Relaxed surfaces of NaLu2CuSe4 (R3m)

Miller indices refer to the conventional cell with roughly a = 4.0 Å, c = 39.7 Å. A slab's termination, or an adsorbate's site, needn't be the most stable one. Unless it was free, the lattice is the bulk crystal's, which may come from another functional.

A (10-17) slab (4 Cu, 8 Lu, 4 Na and 16 Se atoms), relaxed in r2SCAN+rVV10 with the first 16 atoms held:
32
Lattice="4.0109 0 0 -2.0055 15.4861 0 0 0 25.3588" pbc="T T F"
Cu 2.005 8.013 10.58
Se 0 9.289 11.155
Lu 2.005 11.297 11.281
Na 0 0.014 11.417
Se 2.005 2.128 11.477
Se 0 13.22 11.458
Lu 0 4.108 11.619
Se 2.005 5.996 11.819
Cu 0 9.831 13.54
Se 2.005 11.107 14.115
Lu 0 13.115 14.24
Na 2.005 1.832 14.377
Se 0 3.946 14.437
Se 2.005 15.038 14.418
Lu 2.005 5.926 14.579
Se 0 7.814 14.779
Se 2.005 7.608 8.097
Se 0 0.36 8.36
Se 2.005 11.411 8.436
Lu 0 9.488 8.509
Na 0 13.718 8.474
Cu 0 6.426 8.568
Lu 2.005 2.165 8.807
Se 0 4.099 8.757
Cu 2.005 11.565 16.651
Se 0 12.957 17.025
Lu 2.005 14.985 17.089
Se 2.005 5.832 17.408
Lu 0 7.878 17.449
Se 2.005 1.289 17.489
Na 0 3.61 17.455
Se 2.005 9.602 17.981

A (11-20) slab (6 Cu, 12 Lu, 6 Na and 24 Se atoms), relaxed in r2SCAN+rVV10:
48
Lattice="6.9472 0 0 2.3157 13.1958 0 0 0 25.2674" pbc="T T F"
Se 6.741 4.857 7.393
Se 2.389 1.921 7.468
Se 2.429 8.191 7.533
Se 6.82 11.148 7.512
Na 0.041 0.05 7.62
Lu 4.514 3.468 7.953
Lu 4.678 9.659 7.98
Cu 7.471 6.928 8.188
Na 3.443 0.01 9.404
Lu 1.082 3.431 9.402
Cu 3.45 7.329 9.509
Lu 8.089 9.732 9.462
Se 5.764 1.776 9.616
Se 5.839 7.987 9.7
Se 3.452 11.309 9.669
Se 3.364 4.966 9.771
Se 2.263 1.795 11.551
Se 6.894 4.875 11.559
Se 2.34 8.087 11.606
Se 6.948 11.269 11.594
Na 6.91 0.015 11.72
Cu 7.013 7.234 11.748
Lu 4.651 9.721 11.738
Lu 4.577 3.376 11.755
Na 3.436 0.015 13.547
Lu 1.104 3.376 13.513
Cu 3.54 7.234 13.519
Lu 8.124 9.721 13.529
Se 5.736 1.795 13.716
Se 3.421 4.875 13.709
Se 5.814 8.087 13.661
Se 3.474 11.269 13.673
Se 6.837 4.966 15.496
Se 2.365 7.987 15.567
Se 6.925 11.309 15.598
Se 2.291 1.776 15.651
Cu 6.924 7.329 15.758
Lu 4.615 9.732 15.806
Na 6.916 0.01 15.863
Lu 4.555 3.431 15.866
Cu 3.998 6.928 17.079
Lu 1.041 3.468 17.314
Lu 8.152 9.659 17.287
Na 3.514 0.05 17.647
Se 5.903 8.191 17.735
Se 5.863 1.921 17.799
Se 3.347 11.148 17.756
Se 3.267 4.857 17.874

A (10-14) slab (4 Cu, 8 Lu, 4 Na and 16 Se atoms), relaxed in r2SCAN+rVV10 with the first 11 atoms held:
32
Lattice="4.0109 0 0 0 13.985 0 0 0 28.3021" pbc="T T F"
Se 2.005 9.463 12.026
Na 0 11.699 12.468
Se 2.005 13.753 12.974
Cu 2.005 5.71 13.343
Lu 0 1.673 13.532
Se 2.005 3.476 14.127
Se 0 6.835 14.175
Lu 2.005 8.771 14.723
Se 0 10.613 15.303
Na 2.005 12.85 15.745
Se 0 0.918 16.252
Se 0 4.739 7.528
Lu 2.005 6.341 8.325
Se 0 8.356 8.733
Na 2.005 10.557 9.132
Se 0 12.661 9.589
Cu 0 4.509 9.894
Lu 2.005 0.378 10.339
Se 0 2.272 10.8
Se 2.005 5.646 10.963
Lu 0 7.637 11.353
Cu 0 7.001 16.609
Lu 2.005 2.735 16.809
Se 0 4.677 17.272
Se 2.005 8.137 17.529
Lu 0 10.137 17.925
Cu 2.005 5.805 18.317
Se 2.005 11.764 18.686
Na 0 13.967 19.115
Se 2.005 2.095 19.532
Lu 0 4.08 19.945
Se 2.005 5.721 20.696

A (1 0 -1 10) slab (4 Cu, 8 Lu, 4 Na and 16 Se atoms), relaxed in r2SCAN+rVV10 with the first 11 atoms held:
32
Lattice="4.0109 0 0 0 17.5554 0 0 0 25.2587" pbc="T T F"
Se 0 9.11 10.595
Se 2.005 5.976 11.805
Lu 0 4.082 11.926
Se 2.005 2.106 12.12
Na 0 0.012 12.417
Se 2.005 15.327 12.842
Cu 0 10.047 12.854
Lu 0 13.402 12.991
Se 2.005 11.401 13.206
Se 0 8.267 14.416
Lu 2.005 6.373 14.537
Se 2.005 10.76 7.597
Se 2.005 6.927 7.734
Lu 0 8.936 7.933
Cu 0 5.914 8.532
Se 0 3.638 9.149
Se 0 17.424 9.349
Lu 2.005 1.719 9.469
Na 2.005 15.294 9.703
Cu 2.005 7.601 10.049
Se 0 13.103 10.227
Lu 2.005 11.198 10.295
Se 0 4.352 14.776
Na 2.005 2.059 15.017
Cu 2.005 12.3 15.54
Lu 2.005 15.694 15.471
Se 0 0.009 15.648
Se 0 13.74 15.803
Lu 0 8.926 16.995
Se 2.005 10.676 17.299
Se 2.005 6.893 17.41
Na 0 5.028 17.539
